Relaxed structures from a DFT study of interstitial H next to interstitial O in Si (Fd-3m)

They can include metastable forms and reference structures, such as a clean host or a free molecule. Learned potentials proposed many of the starting structures, and made any amorphous part.

A periodic cell (HOSi256, charge -1), relaxed in DD-r2SCAN (8.5% exact exchange):
258
Lattice="-10.8755 10.8755 10.8755 10.8755 -10.8755 10.8755 10.8755 10.8755 -10.8755" pbc="T T T"
Si 9.515 9.515 -9.515
Si 10.876 8.158 -8.155
Si 8.157 10.874 -8.154
Si 9.518 6.801 -6.796
Si 14.949 6.799 -6.799
Si 6.797 9.516 -6.795
Si 5.438 5.438 -5.431
Si 10.874 5.438 -5.437
Si 8.159 8.16 -5.434
Si 13.592 8.156 -5.438
Si 9.513 4.078 -4.079
Si 6.799 6.799 -4.078
Si 12.232 6.797 -4.077
Si 4.079 9.517 -4.077
Si 9.517 9.518 -4.074
Si 6.792 12.236 -4.08
Si 4.073 4.12 -4.036
Si 5.438 2.725 -2.719
Si 10.874 2.719 -2.718
Si 8.158 5.44 -2.716
Si 13.593 5.406 -2.75
Si 2.721 5.468 -2.688
Si 5.44 8.159 -2.716
Si 10.879 8.162 -2.711
Si 2.72 10.877 -2.719
Si 8.151 10.88 -2.721
Si 5.434 13.598 -2.722
Si 2.713 16.311 -2.714
Si 4.08 1.361 -1.362
Si 9.518 1.36 -1.355
Si 14.949 1.358 -1.358
Si 20.388 1.356 -1.355
Si 1.363 4.081 -1.355
Si 6.799 4.078 -1.357
Si 12.232 4.079 -1.359
Si 17.681 4.062 -1.369
Si 14.974 6.742 -1.415
Si 9.517 6.801 -1.355
Si 1.361 9.52 -1.358
Si 6.799 9.518 -1.358
Si 4.078 12.236 -1.36
Si 9.513 12.23 -1.361
Si 1.358 14.952 -1.355
Si 6.795 14.953 -1.361
Si 4.079 6.817 -1.339
Si 13.623 8.083 -0.073
Si 5.437 0.003 -0.001
Si 10.876 0.001 0.002
Si 16.3 -0.001 0.013
Si 2.722 2.718 0
Si 8.159 2.723 0.004
Si 13.592 2.719 0
Si 19.035 2.711 0.004
Si 0.008 5.434 0.004
Si 5.44 5.441 0.003
Si 10.879 5.445 0.006
Si 16.326 5.416 -0.013
Si 2.719 8.17 0.013
Si 8.162 8.163 0.007
Si 0 10.877 0
Si 5.439 10.878 0
Si 2.717 13.593 0.002
Si -0.004 16.31 0.004
Si 2.716 19.032 -0.001
Si 0 21.747 0
Si 4.071 -1.353 1.357
Si 9.515 -1.359 1.358
Si 14.947 -1.362 1.366
Si 1.364 1.354 1.357
Si 6.797 1.361 1.359
Si 12.234 1.36 1.362
Si 17.67 1.358 1.364
Si -1.34 4.058 1.359
Si 4.079 4.079 1.36
Si 9.517 4.083 1.362
Si 14.956 4.075 1.356
Si 1.361 6.799 1.364
Si 6.799 6.799 1.361
Si 12.249 6.805 1.357
Si -1.357 9.513 1.356
Si 4.08 9.523 1.366
Si 9.523 9.522 1.366
Si 1.358 12.235 1.362
Si 6.799 12.236 1.357
Si 4.077 14.954 1.358
Si 1.357 17.672 1.359
Si 5.424 -2.706 2.719
Si 16.313 -2.72 2.722
Si 2.717 0.001 2.72
Si 8.157 0.002 2.718
Si 13.593 0.001 2.72
Si 0.012 2.707 2.721
Si 5.435 2.717 2.72
Si 10.875 2.722 2.72
Si 16.313 2.719 2.721
Si -2.688 5.406 2.72
Si 2.72 5.437 2.721
Si 8.151 5.436 2.724
Si 13.598 5.437 2.714
Si 0 8.156 2.721
Si 5.439 8.156 2.722
Si 10.879 8.157 2.729
Si 2.717 10.876 2.72
Si 8.155 10.88 2.724
Si -0.004 13.594 2.72
Si 5.438 13.594 2.715
Si -2.717 16.318 2.724
Si 2.716 16.313 2.718
Si 9.512 -4.074 4.075
Si 14.956 -4.081 4.08
Si 1.358 -1.358 4.08
Si 6.795 -1.355 4.077
Si 12.239 -1.362 4.073
Si -1.359 1.358 4.081
Si 4.076 1.36 4.08
Si 9.516 1.361 4.077
Si 14.951 1.361 4.079
Si -4.079 4.079 4.081
Si 1.36 4.077 4.081
Si 6.792 4.076 4.079
Si 12.235 4.082 4.077
Si -1.361 6.797 4.081
Si 4.078 6.797 4.08
Si 9.513 6.795 4.073
Si 1.358 9.518 4.079
Si 6.799 9.513 4.08
Si -1.364 12.234 4.077
Si 4.08 12.23 4.073
Si 9.507 12.241 4.085
Si 1.357 14.953 4.077
Si 12.136 9.5 4.177
Si 10.875 -5.428 5.437
Si 8.16 -2.715 5.43
Si 13.598 -2.72 5.437
Si 0 0.001 5.442
Si 5.438 0.002 5.438
Si 10.887 0.002 5.426
Si 16.311 0.001 5.436
Si -2.72 2.719 5.439
Si 2.718 2.718 5.442
Si 8.155 2.72 5.438
Si 13.593 2.722 5.438
Si -0.001 5.438 5.439
Si 5.434 5.435 5.442
Si 10.875 5.442 5.438
Si -2.727 8.162 5.434
Si 2.717 8.158 5.436
Si 8.156 8.156 5.444
Si 13.584 8.157 5.434
Si -0.004 10.876 5.438
Si 5.438 10.871 5.437
Si -2.724 13.594 5.438
Si 2.716 13.582 5.426
Si 8.147 13.594 5.437
Si 5.434 16.309 5.43
Si 10.817 10.883 5.496
Si 6.806 -4.088 6.782
Si 12.238 -4.074 6.8
Si 4.081 -1.363 6.794
Si 9.535 -1.36 6.778
Si 1.36 1.358 6.801
Si 6.796 1.361 6.798
Si 12.235 1.361 6.797
Si -1.36 4.078 6.8
Si 4.076 4.077 6.802
Si 9.516 4.081 6.797
Si 14.951 4.083 6.796
Si -4.083 6.801 6.796
Si 1.358 6.801 6.795
Si 6.795 6.795 6.797
Si 12.24 6.795 6.8
Si -1.365 9.518 6.796
Si 4.077 9.515 6.798
Si 9.473 9.521 6.839
Si -4.077 12.23 6.8
Si 1.357 12.234 6.797
Si 6.793 12.231 6.8
Si 4.078 14.934 6.778
Si 5.45 -2.732 8.135
Si 8.187 0.001 8.126
Si 10.875 -8.157 8.166
Si 8.162 -5.444 8.151
Si 10.883 -2.715 8.153
Si 2.723 -0.005 8.156
Si 0 2.719 8.161
Si 5.431 2.715 8.165
Si 10.874 2.72 8.158
Si -2.722 5.44 8.155
Si 2.713 5.443 8.155
Si 8.153 5.436 8.16
Si -5.445 8.163 8.151
Si -0.004 8.16 8.154
Si 5.434 8.154 8.16
Si 10.869 8.156 8.157
Si -2.717 10.88 8.162
Si 2.716 10.874 8.156
Si 8.126 10.872 8.187
Si 5.434 13.586 8.153
Si 9.531 -4.088 9.507
Si 1.373 -1.362 9.524
Si 6.852 -1.38 9.461
Si 4.081 1.345 9.524
Si 9.515 1.361 9.516
Si 1.364 4.081 9.515
Si 6.793 4.077 9.52
Si -6.799 6.799 9.514
Si -1.36 6.799 9.514
Si 4.076 6.794 9.518
Si 9.516 6.795 9.518
Si -4.081 9.517 9.514
Si 1.357 9.516 9.516
Si 6.776 9.515 9.537
Si 12.233 9.513 9.513
Si 5.511 -0.03 10.802
Si 8.178 -2.732 10.862
Si 0.004 0.01 10.876
Si -2.719 2.725 10.875
Si 2.709 2.715 10.876
Si 8.148 2.715 10.881
Si -5.441 5.441 10.873
Si -0.007 5.438 10.875
Si 5.43 5.432 10.882
Si -2.723 8.159 10.873
Si 2.716 8.155 10.876
Si 8.153 8.154 10.878
Si 4.242 -1.524 12.071
Si 6.852 -4.134 12.214
Si 6.789 1.345 12.232
Si 1.261 1.458 12.219
Si -1.402 4.12 12.24
Si 4.071 4.071 12.241
Si 9.511 4.077 12.237
Si -4.099 6.817 12.234
Si 1.358 6.794 12.232
Si 6.795 6.794 12.237
O 3.322 -0.605 12.992
Si 5.511 -2.793 13.565
Si 8.157 -0.005 13.59
Si 5.437 2.715 13.604
Si -0.058 2.776 13.602
Si 2.713 5.439 13.599
Si -2.75 5.468 13.592
Si 0 8.156 13.591
Si 2.356 0.362 13.957
Si 4.081 -4.07 14.94
Si 6.788 -1.362 14.94
H 1.416 1.302 14.896
Si 6.798 4.081 14.949
Si -4.083 4.081 14.95
Si 1.352 4.087 14.961
Si 4.094 1.458 15.052
Si 5.431 -5.43 16.309
Si 5.437 0.01 16.309
Si 2.711 2.776 16.371
Si 4.071 -1.353 17.666
Si 1.352 1.366 17.681
Si -1.356 4.074 17.669
Si 2.713 0.005 19.033

A periodic cell (HOSi256, charge +1), relaxed in r2SCAN:
258
Lattice="-10.8885 10.8885 10.8885 10.8885 -10.8885 10.8885 10.8885 10.8885 -10.8885" pbc="T T T"
Si 10.886 10.887 -10.883
Si 9.525 9.526 -9.524
Si 10.885 8.165 -8.165
Si 8.166 10.888 -8.164
Si 9.525 6.804 -6.805
Si 6.806 9.528 -6.803
Si 12.246 9.528 -6.806
Si 10.886 5.444 -5.446
Si 8.166 8.166 -5.443
Si 13.606 8.165 -5.448
Si 5.447 10.888 -5.442
Si 10.886 10.888 -5.445
Si 4.081 4.116 -4.057
Si 9.529 4.084 -4.081
Si 6.807 6.804 -4.083
Si 12.248 6.805 -4.087
Si 4.087 9.529 -4.08
Si 9.528 9.528 -4.083
Si 6.805 12.253 -4.082
Si 13.605 5.398 -2.771
Si 5.441 2.727 -2.717
Si 8.167 5.445 -2.721
Si 2.718 5.464 -2.703
Si 5.446 8.165 -2.721
Si 10.888 8.169 -2.72
Si 2.722 10.889 -2.722
Si 8.164 10.886 -2.722
Si 5.436 13.612 -2.728
Si 2.723 16.317 -2.704
Si 4.085 1.366 -1.354
Si 9.537 1.363 -1.351
Si 14.97 1.359 -1.361
Si 20.413 1.357 -1.353
Si 1.365 4.086 -1.353
Si 6.806 4.087 -1.358
Si 12.251 4.079 -1.365
Si 17.704 4.069 -1.367
Si 15.005 6.721 -1.449
Si 9.531 6.806 -1.359
Si 1.363 9.529 -1.361
Si 6.807 9.526 -1.358
Si 4.081 12.25 -1.362
Si 1.359 14.962 -1.351
Si 6.792 14.977 -1.371
Si 4.078 17.691 -1.354
Si 1.356 20.414 -1.354
Si 4.086 6.816 -1.35
Si 13.642 8.045 -0.112
Si 5.443 0.004 0.004
Si 10.895 0.001 0.006
Si 16.329 0.001 0.004
Si 2.723 2.724 0.006
Si 8.166 2.723 0
Si 13.61 2.72 -0.001
Si 19.057 2.717 0.004
Si 0.005 5.442 0.004
Si 5.445 5.446 0.004
Si 10.891 5.443 -0.001
Si 16.343 5.424 -0.011
Si 2.72 8.17 0.004
Si 8.167 8.162 0.002
Si 0.002 10.888 -0.001
Si 5.44 10.886 -0.004
Si 10.874 10.85 -0.005
Si 2.72 13.603 0.006
Si 8.146 13.618 -0.007
Si -0.002 16.332 0
Si 5.437 16.333 0.004
Si 2.718 19.055 0.004
Si 12.274 6.796 1.349
Si 9.528 -1.356 1.362
Si 14.973 -1.361 1.361
Si 4.066 -1.345 1.361
Si 1.355 1.366 1.363
Si 6.805 1.365 1.363
Si 12.254 1.362 1.365
Si 17.693 1.359 1.364
Si -1.359 4.081 1.361
Si 4.084 4.085 1.365
Si 9.528 4.083 1.36
Si 14.976 4.077 1.357
Si 1.362 6.805 1.364
Si 6.806 6.805 1.366
Si -1.355 9.522 1.357
Si 4.082 9.526 1.361
Si 9.514 9.525 1.382
Si 1.36 12.244 1.365
Si 6.795 12.251 1.356
Si 4.077 14.97 1.362
Si 1.357 17.693 1.363
Si 5.418 -2.697 2.724
Si 10.891 -2.715 2.72
Si 16.334 -2.72 2.722
Si 2.712 0.01 2.724
Si 8.166 0.004 2.721
Si 13.62 0.002 2.72
Si -0.003 2.724 2.725
Si 5.445 2.725 2.723
Si 10.888 2.722 2.72
Si 16.335 2.721 2.724
Si -2.717 5.439 2.72
Si 2.722 5.444 2.725
Si 8.169 5.444 2.722
Si 13.614 5.433 2.721
Si 0.001 8.163 2.724
Si 5.442 8.165 2.722
Si 10.9 8.159 2.71
Si -2.712 10.884 2.721
Si 2.719 10.879 2.72
Si 8.149 10.894 2.726
Si -0.001 13.611 2.72
Si 5.437 13.608 2.72
Si -2.722 16.33 2.722
Si 2.717 16.332 2.721
Si 9.526 -4.072 4.077
Si 14.975 -4.078 4.087
Si 6.803 -1.355 4.079
Si 12.263 -1.36 4.074
Si -1.363 1.362 4.084
Si 4.081 1.364 4.083
Si 9.528 1.363 4.082
Si 14.976 1.361 4.086
Si -4.084 4.085 4.083
Si 1.359 4.084 4.084
Si 6.806 4.085 4.084
Si 12.249 4.079 4.083
Si -1.364 6.805 4.083
Si 4.082 6.804 4.085
Si 9.535 6.802 4.082
Si 14.968 6.803 4.076
Si 1.36 9.523 4.086
Si 6.799 9.523 4.087
Si -1.357 12.25 4.083
Si 4.081 12.236 4.074
Si 9.501 12.263 4.081
Si -4.08 14.964 4.082
Si 1.359 14.97 4.082
Si 6.793 14.973 4.077
Si 4.077 17.695 4.079
Si 12.164 9.448 4.233
Si 8.171 -2.715 5.434
Si 13.614 -2.718 5.446
Si 5.445 0.004 5.441
Si 10.907 0.004 5.425
Si -2.723 2.723 5.445
Si 2.721 2.724 5.444
Si 8.166 2.724 5.443
Si 13.611 2.721 5.443
Si -5.445 5.447 5.443
Si -0.002 5.444 5.445
Si 5.444 5.444 5.445
Si 10.891 5.439 5.446
Si -2.726 8.167 5.443
Si 2.722 8.163 5.447
Si 8.167 8.165 5.441
Si 0 10.887 5.443
Si 5.439 10.884 5.446
Si -2.717 13.608 5.446
Si 2.718 13.591 5.426
Si 5.437 16.328 5.435
Si 10.88 -5.429 5.453
Si 13.628 8.124 5.501
Si -5.403 10.871 5.501
Si 10.841 10.918 5.497
Si 8.151 13.619 5.453
Si 9.527 -6.805 6.807
Si 6.817 -4.096 6.78
Si 12.253 -4.075 6.809
Si 4.089 -1.368 6.794
Si 9.557 -1.361 6.774
Si 1.363 1.359 6.802
Si 6.805 1.362 6.802
Si 12.252 1.361 6.804
Si -1.362 4.084 6.806
Si 4.082 4.082 6.806
Si 9.526 4.081 6.807
Si 14.967 4.085 6.801
Si -4.086 6.807 6.805
Si 1.357 6.805 6.807
Si 6.806 6.803 6.805
Si 12.243 6.778 6.836
Si -6.802 9.523 6.835
Si -1.364 9.531 6.801
Si 4.081 9.523 6.808
Si 9.495 9.529 6.831
Si 1.36 12.246 6.804
Si 6.796 12.246 6.809
Si -4.057 12.256 6.835
Si 4.083 14.942 6.774
Si 5.461 -2.739 8.132
Si 8.212 0.005 8.117
Si 10.88 -8.158 8.183
Si 8.167 -5.446 8.164
Si 10.892 -2.717 8.164
Si 2.728 -0.006 8.154
Si 0.003 2.719 8.164
Si 5.441 2.722 8.169
Si 10.891 2.722 8.166
Si -2.724 5.446 8.165
Si 2.724 5.446 8.166
Si 8.165 5.443 8.167
Si -5.438 8.16 8.183
Si -0.002 8.174 8.161
Si 5.445 8.164 8.167
Si 10.883 8.168 8.171
Si -8.168 10.889 8.183
Si -2.707 10.887 8.185
Si 2.721 10.888 8.166
Si 8.147 10.892 8.185
Si 0 13.608 8.166
Si 5.439 13.607 8.164
Si 6.89 -1.394 9.44
Si 9.541 -4.093 9.521
Si 1.392 -1.377 9.523
Si 4.098 1.329 9.523
Si -1.364 1.367 9.526
Si 9.531 1.359 9.524
Si 1.354 4.086 9.526
Si 6.804 4.079 9.529
Si -1.367 6.818 9.517
Si 4.083 6.803 9.53
Si 9.523 6.804 9.53
Si -4.081 9.532 9.535
Si 1.36 9.529 9.526
Si 6.795 9.524 9.539
Si 5.565 -0.032 10.776
Si 8.186 -2.733 10.878
Si 2.759 2.736 10.884
Si 8.167 2.719 10.888
Si 5.447 5.443 10.89
Si -0.008 5.464 10.881
Si -2.723 8.172 10.893
Si 2.724 8.17 10.885
Si 8.164 8.165 10.892
Si 4.251 -1.53 11.978
Si 1.084 1.637 12.102
Si 6.819 -4.097 12.233
Si 6.814 1.336 12.238
Si 9.526 4.081 12.248
Si -1.468 4.189 12.218
Si -4.123 6.844 12.245
Si 1.359 6.815 12.245
Si 4.085 4.096 12.27
Si 6.805 6.804 12.254
O 3.168 -0.446 12.604
H 1.615 1.106 13.537
Si 5.457 -2.736 13.598
Si 5.45 2.71 13.599
Si -0.162 2.884 13.622
Si -2.784 5.506 13.62
Si 2.716 5.461 13.614
Si 2.67 0.051 14.052
Si 6.807 -1.358 14.964
Si 1.347 4.109 14.97
Si 4.162 1.446 15.122
Si 5.445 5.443 16.33
Si 2.692 2.769 16.386
Si 1.354 1.368 17.724

A periodic cell (HOSi256, charge -1), relaxed in r2SCAN:
258
Lattice="-10.8885 10.8885 10.8885 10.8885 -10.8885 10.8885 10.8885 10.8885 -10.8885" pbc="T T T"
Si 9.526 9.526 -9.527
Si 10.889 8.168 -8.165
Si 8.166 10.887 -8.164
Si 9.529 6.809 -6.804
Si 14.967 6.807 -6.807
Si 6.805 9.527 -6.804
Si 5.445 5.444 -5.438
Si 10.887 5.445 -5.443
Si 8.169 8.17 -5.44
Si 13.608 8.166 -5.444
Si 9.525 4.083 -4.083
Si 6.807 6.807 -4.083
Si 12.247 6.805 -4.082
Si 4.084 9.528 -4.082
Si 9.528 9.529 -4.078
Si 6.8 12.25 -4.085
Si 4.078 4.126 -4.041
Si 13.61 5.413 -2.753
Si 5.445 2.728 -2.722
Si 10.887 2.723 -2.721
Si 8.168 5.447 -2.719
Si 2.725 5.475 -2.691
Si 5.446 8.169 -2.719
Si 10.892 8.172 -2.714
Si 2.723 10.89 -2.723
Si 8.161 10.894 -2.724
Si 5.44 13.614 -2.725
Si 2.716 16.331 -2.717
Si 4.085 1.362 -1.364
Si 9.529 1.362 -1.357
Si 14.967 1.359 -1.359
Si 20.412 1.357 -1.357
Si 1.364 4.086 -1.357
Si 6.807 4.083 -1.359
Si 12.247 4.084 -1.361
Si 17.703 4.067 -1.37
Si 14.992 6.749 -1.417
Si 9.528 6.809 -1.357
Si 1.362 9.531 -1.359
Si 6.807 9.529 -1.359
Si 9.525 12.244 -1.362
Si 4.083 12.251 -1.361
Si 1.36 14.969 -1.357
Si 6.803 14.971 -1.363
Si 4.084 6.826 -1.34
Si 13.64 8.092 -0.074
Si 5.444 0.003 -0.001
Si 10.889 0.001 0.002
Si 16.319 -0.001 0.013
Si 2.726 2.721 0
Si 8.169 2.726 0.004
Si 13.608 2.722 0
Si 19.058 2.714 0.004
Si 0.008 5.44 0.004
Si 5.446 5.447 0.003
Si 16.345 5.422 -0.013
Si 10.892 5.452 0.006
Si 2.722 8.18 0.013
Si 8.171 8.173 0.007
Si 0 10.89 0
Si 5.445 10.891 0
Si 2.721 13.609 0.002
Si -0.004 16.329 0.004
Si 2.719 19.055 -0.001
Si 0 21.773 0
Si 4.076 -1.354 1.359
Si 9.526 -1.361 1.36
Si 14.964 -1.364 1.368
Si 1.366 1.356 1.359
Si 6.805 1.362 1.361
Si 12.248 1.362 1.363
Si 17.692 1.359 1.365
Si -1.342 4.063 1.361
Si 4.084 4.084 1.362
Si 9.528 4.088 1.363
Si 14.974 4.08 1.358
Si 1.362 6.807 1.365
Si 6.807 6.807 1.363
Si 12.263 6.813 1.358
Si -1.358 9.524 1.358
Si 4.085 9.534 1.368
Si 9.534 9.534 1.368
Si 1.359 12.25 1.363
Si 6.807 12.251 1.359
Si 4.082 14.972 1.36
Si 1.359 17.693 1.361
Si 5.43 -2.709 2.722
Si 16.332 -2.724 2.725
Si 2.721 0.001 2.723
Si 8.166 0.002 2.721
Si 13.609 0.001 2.723
Si 0.012 2.71 2.724
Si 5.442 2.721 2.723
Si 10.888 2.726 2.723
Si 16.333 2.722 2.724
Si -2.691 5.413 2.723
Si 2.723 5.443 2.724
Si 8.161 5.442 2.727
Si 13.615 5.444 2.718
Si 0 8.166 2.724
Si 5.445 8.166 2.725
Si 10.892 8.167 2.732
Si 2.721 10.889 2.723
Si 8.165 10.893 2.727
Si -0.004 13.61 2.723
Si 5.444 13.61 2.718
Si -2.721 16.338 2.727
Si 2.72 16.332 2.721
Si 9.524 -4.079 4.079
Si 14.974 -4.086 4.085
Si 1.36 -1.359 4.085
Si 6.803 -1.357 4.082
Si 12.254 -1.364 4.078
Si -1.361 1.36 4.085
Si 4.081 1.362 4.085
Si 9.528 1.363 4.082
Si 14.969 1.362 4.084
Si -4.084 4.084 4.085
Si 1.362 4.082 4.085
Si 6.8 4.081 4.084
Si 12.25 4.087 4.082
Si -1.363 6.805 4.085
Si 4.083 6.805 4.085
Si 9.525 6.804 4.078
Si 1.359 9.529 4.084
Si 6.807 9.525 4.085
Si -1.366 12.248 4.082
Si 4.085 12.244 4.078
Si 9.518 12.256 4.09
Si 1.358 14.971 4.082
Si 12.15 9.511 4.182
Si 10.888 -5.435 5.444
Si 8.17 -2.719 5.436
Si 13.614 -2.723 5.444
Si 0 0 5.448
Si 5.444 0.002 5.444
Si 10.9 0.002 5.432
Si 16.33 0.001 5.443
Si -2.723 2.723 5.446
Si 2.721 2.722 5.448
Si 8.165 2.723 5.445
Si 13.609 2.726 5.444
Si -0.001 5.445 5.446
Si 5.44 5.441 5.448
Si 10.888 5.448 5.444
Si -2.731 8.172 5.44
Si 2.721 8.168 5.443
Si 13.6 8.167 5.44
Si -0.004 10.889 5.444
Si 5.444 10.884 5.444
Si -2.727 13.61 5.444
Si 2.72 13.598 5.432
Si 8.156 13.61 5.444
Si 5.44 16.329 5.436
Si 8.166 8.165 5.451
Si 10.83 10.896 5.502
Si 6.814 -4.093 6.79
Si 12.253 -4.079 6.809
Si 4.086 -1.364 6.802
Si 9.547 -1.361 6.785
Si 1.362 1.36 6.81
Si 6.805 1.363 6.806
Si 12.25 1.363 6.805
Si -1.361 4.083 6.808
Si 4.08 4.082 6.81
Si 9.527 4.085 6.805
Si 14.969 4.088 6.804
Si -4.088 6.809 6.804
Si 1.36 6.809 6.803
Si 6.803 6.803 6.805
Si 12.254 6.804 6.808
Si -1.366 9.529 6.804
Si 4.082 9.526 6.806
Si 9.485 9.532 6.848
Si -4.082 12.244 6.808
Si 1.358 12.248 6.805
Si 6.801 12.246 6.809
Si 4.083 14.952 6.786
Si 5.457 -2.736 8.145
Si 8.197 0 8.135
Si 10.888 -8.167 8.176
Si 8.172 -5.45 8.16
Si 10.896 -2.719 8.163
Si 2.726 -0.005 8.166
Si 0 2.722 8.171
Si 5.438 2.718 8.174
Si 10.887 2.723 8.167
Si -2.725 5.447 8.165
Si 2.716 5.449 8.165
Si 8.163 5.442 8.169
Si -5.452 8.173 8.161
Si -0.004 8.17 8.163
Si 5.441 8.164 8.17
Si 10.882 8.165 8.167
Si -2.721 10.894 8.171
Si 2.72 10.887 8.166
Si 8.135 10.885 8.197
Si 5.44 13.602 8.163
Si 9.543 -4.093 9.518
Si 1.375 -1.364 9.536
Si 6.861 -1.383 9.471
Si 4.086 1.346 9.536
Si 9.526 1.363 9.528
Si 1.366 4.085 9.526
Si 6.801 4.082 9.532
Si -6.807 6.807 9.525
Si -1.361 6.807 9.525
Si 4.081 6.802 9.529
Si 9.527 6.803 9.53
Si -4.085 9.529 9.525
Si 1.359 9.527 9.527
Si 6.784 9.526 9.548
Si 12.248 9.525 9.525
Si 5.518 -0.03 10.814
Si 8.188 -2.736 10.875
Si 0.004 0.01 10.889
Si -2.723 2.728 10.888
Si 2.712 2.717 10.889
Si 8.158 2.718 10.894
Si -5.447 5.447 10.886
Si -0.007 5.444 10.888
Si 5.437 5.439 10.896
Si -2.726 8.169 10.886
Si 2.719 8.165 10.888
Si 8.163 8.164 10.891
Si 4.249 -1.527 12.084
Si 6.861 -4.139 12.228
Si 6.796 1.346 12.247
Si 1.261 1.46 12.233
Si -4.104 6.826 12.248
Si 1.359 6.802 12.247
Si -1.404 4.126 12.254
Si 4.076 4.076 12.256
Si 9.522 4.082 12.252
Si 6.803 6.802 12.251
O 3.328 -0.602 13.004
Si 5.517 -2.796 13.581
Si 8.166 -0.005 13.606
Si 5.443 2.717 13.62
Si -0.059 2.781 13.619
Si 2.717 5.445 13.616
Si -2.753 5.475 13.608
Si 0 8.166 13.607
Si 2.359 0.363 13.974
H 1.417 1.304 14.915
Si 4.086 -4.075 14.957
Si 6.797 -1.364 14.957
Si -4.088 4.086 14.968
Si 1.354 4.092 14.979
Si 6.806 4.085 14.967
Si 4.099 1.46 15.071
Si 5.438 -5.436 16.329
Si 5.443 0.01 16.329
Si 2.714 2.78 16.391
Si 4.076 -1.355 17.687
Si 1.354 1.368 17.703
Si -1.357 4.079 17.69
Si 2.717 0.005 19.056
